Relaxed structures: Pb2TeBr2

In Pb2TeBr2, a fraction x of the Pb atoms was replaced by Ca. Every composition used one cell of 10 atoms with 4 of these sites, and the atoms and the lattice relaxed.

Pb2TeBr2 (C2/m), relaxed in r2SCAN+rVV10 (our DFT code):
{"group": "C2/m", "cell": {"a": 7.797, "b": 4.502, "c": 10.25, "beta": 104.69}, "sites": [["Br", "4i", 0.2146, 0, 0.6437], ["Pb", "4i", 0.1014, 0.5, 0.8047], ["Te", "2a", 0, 0, 0]]}

Pb2TeBr2 (C2/m), relaxed in rVV10 (our DFT code):
{"group": "C2/m", "cell": {"a": 7.91, "b": 4.57, "c": 10.201, "beta": 104.97}, "sites": [["Br", "4i", 0.2121, 0, 0.636], ["Pb", "4i", 0.0998, 0.5, 0.8001], ["Te", "2a", 0, 0, 0]]}

Pb2TeBr2 (C2/m), relaxed in optB88-vdW (CP2K):
{"group": "C2/m", "cell": {"a": 8.011, "b": 4.627, "c": 10.203, "beta": 105.18}, "sites": [["Br", "4i", 0.212, 0, 0.6362], ["Pb", "4i", 0.0996, 0.5, 0.7994], ["Te", "2a", 0, 0, 0]]}

CaPb3Te2Br4 (Pm), relaxed in rVV10 (our DFT code):
{"group": "Pm", "cell": {"a": 7.875, "b": 4.523, "c": 10.172, "beta": 105.17}, "sites": [["Br", "1a", 0.2123, 0, 0.6396], ["Br", "1a", 0.8022, 0, 0.3505], ["Br", "1b", 0.2684, 0.5, 0.3587], ["Br", "1b", 0.7132, 0.5, 0.6316], ["Ca", "1b", 0.9041, 0.5, 0.2093], ["Pb", "1a", 0.3937, 0, 0.194], ["Pb", "1a", 0.5992, 0, 0.7969], ["Pb", "1b", 0.1015, 0.5, 0.8086], ["Te", "1a", 0.9966, 0, 0.0069], ["Te", "1b", 0.5089, 0.5, 0.0038]]}

CaPbTeBr2 (P2/m), relaxed in rVV10 (our DFT code):
{"group": "P2/m", "cell": {"a": 7.843, "b": 4.476, "c": 10.112, "beta": 105.48}, "sites": [["Br", "2m", 0.1962, 0, 0.6532], ["Br", "2n", 0.2673, 0.5, 0.3635], ["Ca", "2n", 0.0975, 0.5, 0.8007], ["Pb", "2m", 0.3952, 0, 0.1977], ["Te", "1a", 0, 0, 0], ["Te", "1e", 0.5, 0.5, 0]]}

CaPbTeBr2 (P2/m), relaxed in optB88-vdW (CP2K):
{"group": "P2/m", "cell": {"a": 7.897, "b": 4.496, "c": 10.094, "beta": 105.78}, "sites": [["Br", "2m", 0.1923, 0, 0.6545], ["Br", "2n", 0.2639, 0.5, 0.3649], ["Ca", "2n", 0.0978, 0.5, 0.8022], ["Pb", "2m", 0.3967, 0, 0.2006], ["Te", "1a", 0, 0, 0], ["Te", "1e", 0.5, 0.5, 0]]}

Ca3PbTe2Br4 (Pm), relaxed in rVV10 (our DFT code):
{"group": "Pm", "cell": {"a": 7.722, "b": 4.434, "c": 10.109, "beta": 104.92}, "sites": [["Br", "1a", 0.1955, 0, 0.6477], ["Br", "1a", 0.7833, 0, 0.343], ["Br", "1b", 0.2807, 0.5, 0.3501], ["Br", "1b", 0.7329, 0.5, 0.6381], ["Ca", "1a", 0.4012, 0, 0.2056], ["Ca", "1b", 0.0987, 0.5, 0.8001], ["Ca", "1b", 0.899, 0.5, 0.1954], ["Pb", "1a", 0.6075, 0, 0.8109], ["Te", "1a", 0.0058, 0, 0.0034], ["Te", "1b", 0.4955, 0.5, 0.0057]]}

Ca2TeBr2 (C2/m), relaxed in r2SCAN+rVV10 (our DFT code):
{"group": "C2/m", "cell": {"a": 7.553, "b": 4.363, "c": 10.124, "beta": 104.38}, "sites": [["Br", "4i", 0.219, 0, 0.6568], ["Ca", "4i", 0.1024, 0.5, 0.8072], ["Te", "2a", 0, 0, 0]]}

Ca2TeBr2 (C2/m), relaxed in rVV10 (our DFT code):
{"group": "C2/m", "cell": {"a": 7.601, "b": 4.391, "c": 10.077, "beta": 104.54}, "sites": [["Br", "4i", 0.2173, 0, 0.6519], ["Ca", "4i", 0.1015, 0.5, 0.8045], ["Te", "2a", 0, 0, 0]]}

Ca2TeBr2 (C2/m), relaxed in optB88-vdW (CP2K):
{"group": "C2/m", "cell": {"a": 7.598, "b": 4.39, "c": 10.011, "beta": 104.59}, "sites": [["Br", "4i", 0.2176, 0, 0.6514], ["Ca", "4i", 0.1017, 0.5, 0.8039], ["Te", "2a", 0, 0, 0]]}
